Relaxed structures from a DFT study of these cases:
- the etch reaction 1/2 La2O3(s) + 3 HCl(g) + 2 PMe3(g) → LaCl3(PMe3)2(g) + 1.5 H2O(g) of bulk La2O3 (P-3m1)
- the reaction LaCl3(PMe3)* + PMe3(g) → LaCl3(PMe3)2* at a top La atom (originally bonded to 6 O) on bare hexagonal La2O3(0001)
- a top La atom (originally bonded to 6 O) carrying 3 Cl and 1 PMe3 (the surface has 3 H on its O atoms) on bare hexagonal La2O3(0001)
- a top La atom (originally bonded to 6 O) carrying 3 Cl and 2 PMe3 (the surface has 3 H on its O atoms) on bare hexagonal La2O3(0001)
- the reaction La* + 3 HCl(g) + 2 PMe3(g) → La vacancy holding 3 H + LaCl3(PMe3)2(g) at a top La atom (originally bonded to 6 O) on bare hexagonal La2O3(0001)
- the reaction LaCl3(PMe3)2* + 3 H* (on O) → La vacancy holding 3 H + LaCl3(PMe3)2(g) at a top La atom (originally bonded to 6 O) on bare hexagonal La2O3(0001)

They can include metastable forms and reference structures, such as a clean host or a free molecule. Learned potentials proposed many of the starting structures, and made any amorphous part.

A slab (C6Cl3H21La36O54P2), relaxed in r2SCAN+rVV10 with the first 45 atoms held:
122
Lattice="11.7859 0 0 -5.893 10.2069 0 0 0 30" pbc="T T F"
O 1.963 1.134 6
O 5.891 1.134 6
O 9.82 1.134 6
O -0.001 4.536 6
O 3.927 4.536 6
O 7.856 4.536 6
O -1.966 7.938 6
O 1.963 7.938 6
O 5.891 7.938 6
La -0.001 2.267 6.603
La 3.928 2.267 6.603
La 7.856 2.267 6.603
La -1.965 5.67 6.603
La 1.963 5.67 6.603
La 5.892 5.67 6.603
La -3.93 9.072 6.603
La -0.001 9.072 6.603
La 3.928 9.072 6.603
O 3.926 0 8.106
O 7.855 0 8.106
O 11.784 0 8.106
O 1.962 3.402 8.106
O 5.891 3.402 8.106
O 9.819 3.402 8.106
O -0.002 6.805 8.106
O 3.926 6.805 8.106
O 7.855 6.805 8.106
La 1.96 1.131 9.585
La 5.888 1.131 9.585
La 9.817 1.131 9.585
La -0.005 4.533 9.585
La 3.924 4.533 9.585
La 7.853 4.533 9.585
La -1.969 7.936 9.585
La 1.96 7.936 9.585
La 5.888 7.936 9.585
O -0.004 2.265 10.241
O 3.924 2.265 10.241
O 7.853 2.265 10.241
O -1.968 5.668 10.241
O 1.96 5.668 10.241
O 5.889 5.668 10.241
O -3.933 9.07 10.241
O -0.004 9.07 10.241
O 3.924 9.07 10.241
O 5.867 1.108 11.997
O 9.834 1.168 12.05
O 0.046 4.531 11.975
O 3.888 4.488 11.999
O 1.901 7.934 12.007
O -1.926 7.999 11.994
O 1.92 1.103 12.08
O 5.944 7.927 12.071
O 7.847 4.54 12.292
La -1.906 5.695 12.634
La 7.823 2.184 12.735
La -0.029 2.297 12.683
La 3.905 2.252 12.676
La 2.012 5.705 12.707
La 5.762 5.669 12.735
La -3.921 9.048 12.679
La 0.036 9.113 12.687
La 3.873 9.022 12.763
O 3.919 6.748 13.865
O 7.927 0.087 13.979
O 5.572 3.12 14.185
O -1.672 3.705 14.235
O -0.128 6.599 14.182
O 1.914 3.398 14.333
O -3.435 6.987 14.31
O 5.804 10.125 14.315
O 3.936 0.014 14.388
H 0.396 7.196 14.758
H 1.28 9.278 15.024
La 8.001 4.621 15.369
O 6.003 5.657 15.376
O 7.887 2.41 15.636
O 0.558 8.821 15.565
La 5.827 1.299 15.731
La 3.901 4.564 15.707
La 5.854 7.976 15.722
La -2.011 8.115 15.742
La 9.752 0.996 15.789
La 1.937 1.146 15.756
La 0.074 4.396 15.757
O 1.924 5.741 16.303
O 3.864 8.963 16.337
O -0.048 2.17 16.413
O -3.964 9.1 16.4
O 3.878 2.327 16.47
O -2.005 5.62 16.681
La 2.139 7.799 17.352
H -1.826 5.959 17.57
Cl 7.615 0.562 18.027
Cl 4.719 6.336 18.03
Cl -0.72 7.875 18.393
H 0.658 3.638 18.512
H 5.644 9.445 18.92
H 10.424 0.619 19.01
H -0.624 4.802 18.953
C 0.289 4.311 19.293
H 3.258 3.855 19.449
C 4.958 9.992 19.57
P 1.564 5.566 19.721
P 3.61 8.878 20.13
H 0.039 3.688 20.156
C 2.889 4.436 20.296
H 11.413 0.183 20.419
H 3.729 5.01 20.685
H 5.233 7.17 20.703
H 8.143 0.56 20.786
H 2.523 3.751 21.066
H -0.024 6.753 21.098
C 0.877 6.176 21.308
C 4.56 7.806 21.279
C 2.745 9.963 21.329
H 1.595 6.839 21.792
H 3.883 7.165 21.844
H 1.98 9.391 21.856
H 0.637 5.356 21.989
H 5.141 8.406 21.984
H 9.333 0.178 22.059

A slab (C6Cl3H21La36O54P2), relaxed in r2SCAN+rVV10 with the first 45 atoms held:
122
Lattice="11.7859 0 0 -5.893 10.2069 0 0 0 30" pbc="T T F"
O 1.963 1.134 6
O 5.891 1.134 6
O 9.82 1.134 6
O -0.001 4.536 6
O 3.927 4.536 6
O 7.856 4.536 6
O -1.966 7.938 6
O 1.963 7.938 6
O 5.891 7.938 6
La -0.001 2.267 6.603
La 3.928 2.267 6.603
La 7.856 2.267 6.603
La -1.965 5.67 6.603
La 1.963 5.67 6.603
La 5.892 5.67 6.603
La -3.93 9.072 6.603
La -0.001 9.072 6.603
La 3.928 9.072 6.603
O 3.926 0 8.106
O 7.855 0 8.106
O 11.784 0 8.106
O 1.962 3.402 8.106
O 5.891 3.402 8.106
O 9.819 3.402 8.106
O -0.002 6.805 8.106
O 3.926 6.805 8.106
O 7.855 6.805 8.106
La 1.96 1.131 9.585
La 5.888 1.131 9.585
La 9.817 1.131 9.585
La -0.005 4.533 9.585
La 3.924 4.533 9.585
La 7.853 4.533 9.585
La -1.969 7.936 9.585
La 1.96 7.936 9.585
La 5.888 7.936 9.585
O -0.004 2.265 10.241
O 3.924 2.265 10.241
O 7.853 2.265 10.241
O -1.968 5.668 10.241
O 1.96 5.668 10.241
O 5.889 5.668 10.241
O -3.933 9.07 10.241
O -0.004 9.07 10.241
O 3.924 9.07 10.241
O 5.867 1.108 11.997
O 9.834 1.168 12.05
O 0.046 4.531 11.975
O 3.888 4.488 11.999
O 1.901 7.934 12.007
O -1.926 7.999 11.994
O 1.92 1.103 12.08
O 5.944 7.927 12.071
O 7.847 4.54 12.293
La -1.905 5.695 12.634
La 7.823 2.183 12.735
La -0.028 2.297 12.683
La 3.905 2.252 12.676
La 2.012 5.705 12.707
La 5.762 5.669 12.735
La -3.921 9.048 12.679
La 0.036 9.113 12.687
La 3.873 9.021 12.763
O 3.919 6.748 13.865
O 7.927 0.087 13.979
O 5.571 3.12 14.186
O -1.671 3.705 14.235
O -0.128 6.598 14.182
O 1.914 3.398 14.333
O -3.435 6.987 14.31
O 5.805 10.124 14.314
O 3.936 0.014 14.388
H 0.396 7.196 14.758
H 1.28 9.278 15.024
La 8.001 4.622 15.368
O 6.003 5.657 15.375
O 7.887 2.41 15.637
O 0.558 8.82 15.565
La 5.826 1.299 15.732
La 3.901 4.563 15.707
La 5.854 7.976 15.722
La -2.011 8.115 15.742
La 9.752 0.996 15.789
La 1.937 1.146 15.756
La 0.074 4.396 15.758
O 1.924 5.741 16.302
O 3.864 8.963 16.337
O -0.049 2.169 16.413
O -3.963 9.1 16.4
O 3.878 2.326 16.471
O -2.005 5.62 16.68
La 2.139 7.798 17.352
H -1.826 5.959 17.57
Cl 7.614 0.56 18.027
Cl 4.719 6.336 18.03
Cl -0.72 7.873 18.393
H 0.664 3.635 18.509
H -0.621 4.798 18.947
H 5.643 9.444 18.921
H 10.422 0.617 19.011
C 0.293 4.308 19.289
H 3.264 3.858 19.449
C 4.957 9.991 19.571
P 1.565 5.564 19.72
P 3.608 8.876 20.131
H 0.041 3.683 20.151
C 2.891 4.436 20.297
H 11.411 0.182 20.42
H 3.728 5.011 20.689
H 5.23 7.167 20.705
H 8.139 0.556 20.786
H 2.524 3.748 21.064
H -0.027 6.748 21.096
C 0.875 6.172 21.307
C 4.559 7.805 21.28
C 2.743 9.96 21.33
H 1.593 6.835 21.792
H 3.881 7.165 21.847
H 1.979 9.387 21.857
H 0.636 5.35 21.987
H 5.141 8.405 21.984
H 9.331 0.176 22.06

A slab (C6Cl3H21La36O54P2), relaxed in r2SCAN+rVV10 with the first 45 atoms held:
122
Lattice="11.7859 0 0 -5.893 10.2069 0 0 0 30" pbc="T T F"
O 1.963 1.134 6
O 5.891 1.134 6
O 9.82 1.134 6
O -0.001 4.536 6
O 3.927 4.536 6
O 7.856 4.536 6
O -1.966 7.938 6
O 1.963 7.938 6
O 5.891 7.938 6
La -0.001 2.267 6.603
La 3.928 2.267 6.603
La 7.856 2.267 6.603
La -1.965 5.67 6.603
La 1.963 5.67 6.603
La 5.892 5.67 6.603
La -3.93 9.072 6.603
La -0.001 9.072 6.603
La 3.928 9.072 6.603
O 3.926 0 8.106
O 7.855 0 8.106
O 11.784 0 8.106
O 1.962 3.402 8.106
O 5.891 3.402 8.106
O 9.819 3.402 8.106
O -0.002 6.805 8.106
O 3.926 6.805 8.106
O 7.855 6.805 8.106
La 1.96 1.131 9.585
La 5.888 1.131 9.585
La 9.817 1.131 9.585
La -0.005 4.533 9.585
La 3.924 4.533 9.585
La 7.853 4.533 9.585
La -1.969 7.936 9.585
La 1.96 7.936 9.585
La 5.888 7.936 9.585
O -0.004 2.265 10.241
O 3.924 2.265 10.241
O 7.853 2.265 10.241
O -1.968 5.668 10.241
O 1.96 5.668 10.241
O 5.889 5.668 10.241
O -3.933 9.07 10.241
O -0.004 9.07 10.241
O 3.924 9.07 10.241
O 5.867 1.109 11.998
O 0.047 4.531 11.974
O 3.888 4.489 11.997
O 1.901 7.931 12.004
O -1.927 8 11.995
O 1.919 1.102 12.08
O 9.835 1.17 12.051
O 5.945 7.927 12.071
O 7.847 4.539 12.3
La -1.904 5.696 12.635
La 7.822 2.182 12.736
La -0.029 2.299 12.684
La 3.903 2.253 12.676
La 2.013 5.706 12.708
La 5.761 5.669 12.737
La -3.921 9.047 12.679
La 0.038 9.113 12.687
La 3.871 9.022 12.763
O 3.92 6.748 13.865
O 7.925 0.078 13.97
O 5.561 3.126 14.188
O -1.666 3.711 14.237
O -0.127 6.6 14.182
O 1.916 3.397 14.334
O -3.435 6.986 14.311
O 5.8 10.126 14.317
O 3.935 0.018 14.39
H 0.396 7.197 14.76
H 1.277 9.277 15.025
La 8.001 4.624 15.367
O 6.004 5.659 15.381
O 7.888 2.407 15.612
O 0.554 8.824 15.569
La 5.822 1.302 15.73
La 3.9 4.563 15.711
La 5.851 7.977 15.725
La -2.012 8.117 15.743
La 9.755 0.997 15.785
La 1.937 1.149 15.756
La 0.073 4.399 15.76
O 1.922 5.745 16.302
O 3.86 8.964 16.338
O -0.049 2.171 16.414
O -3.965 9.102 16.398
O 3.878 2.329 16.476
O -2.006 5.622 16.683
La 2.135 7.801 17.355
H -1.829 5.96 17.573
Cl 7.617 0.576 18.021
Cl 4.714 6.34 18.035
Cl -0.723 7.881 18.395
H 0.649 3.635 18.52
H 5.63 9.447 18.937
H 10.411 0.621 19.025
H -0.634 4.8 18.957
C 0.28 4.311 19.299
H 3.241 3.849 19.458
C 4.943 9.995 19.585
P 1.554 5.568 19.724
P 3.593 8.879 20.14
H 0.03 3.69 20.164
C 2.88 4.441 20.302
H 11.396 0.184 20.437
H 3.725 5.016 20.678
H 5.205 7.162 20.718
H 8.12 0.558 20.791
H 2.517 3.766 21.083
H -0.042 6.752 21.095
C 0.863 6.182 21.308
C 4.539 7.807 21.292
C 2.723 9.963 21.336
H 1.577 6.852 21.788
H 3.859 7.174 21.863
H 1.957 9.389 21.86
H 0.63 5.363 21.994
H 5.127 8.406 21.991
H 9.307 0.178 22.069

A molecule (C6Cl3H18LaP2), relaxed in r2SCAN+rVV10:
30
C6Cl3H18LaP2
La -0.231 -1.114 1.214
Cl -1.446 -1.475 -1.132
Cl 1.347 0.99 1.662
Cl -0.606 -2.868 3.134
P 2.131 -1.601 -0.716
C 3.849 -1.535 -0.103
C 2.132 -3.051 -1.824
C 2.075 -0.205 -1.889
H 4.564 -1.522 -0.928
H 4.052 -2.399 0.53
H 3.971 -0.633 0.498
H 2.921 -2.975 -2.576
H 1.163 -3.112 -2.321
H 2.279 -3.963 -1.245
H 1.112 -0.209 -2.4
H 2.174 0.728 -1.335
H 2.879 -0.28 -2.625
P -2.2 1.26 1.086
C -1.653 2.255 -0.342
C -3.963 0.97 0.715
C -2.246 2.49 2.433
H -1.687 1.637 -1.239
H -0.625 2.577 -0.177
H -2.292 3.13 -0.477
H -4.484 1.907 0.508
H -4.444 0.474 1.559
H -4.035 0.315 -0.153
H -2.84 3.363 2.153
H -1.226 2.802 2.657
H -2.672 2.043 3.331

A molecule (C6Cl3H18LaP2), relaxed in r2SCAN+rVV10:
30
C6Cl3H18LaP2
La -1.157 -1.001 1.941
Cl 1.008 -1.59 3.338
Cl -2.559 -3.17 1.303
Cl -2.557 1.18 2.438
P 0.862 1.279 1.263
C 0.426 2.694 0.19
C 1.097 2.102 2.876
C 2.584 0.91 0.774
H -0.571 3.044 0.458
H 1.139 3.513 0.309
H 0.416 2.386 -0.856
H 1.478 1.375 3.594
H 0.136 2.472 3.231
H 1.8 2.933 2.789
H 3.211 1.803 0.827
H 2.98 0.149 1.446
H 2.614 0.519 -0.243
P -0.976 -1.37 -1.156
C -0.125 -0.237 -2.314
C -0.219 -2.98 -1.562
C -2.63 -1.503 -1.916
H -0.165 -0.619 -3.336
H 0.919 -0.117 -2.024
H -0.605 0.741 -2.286
H -0.283 -3.182 -2.634
H -0.742 -3.76 -1.01
H 0.829 -2.986 -1.26
H -3.2 -2.261 -1.382
H -3.154 -0.551 -1.828
H -2.552 -1.772 -2.971
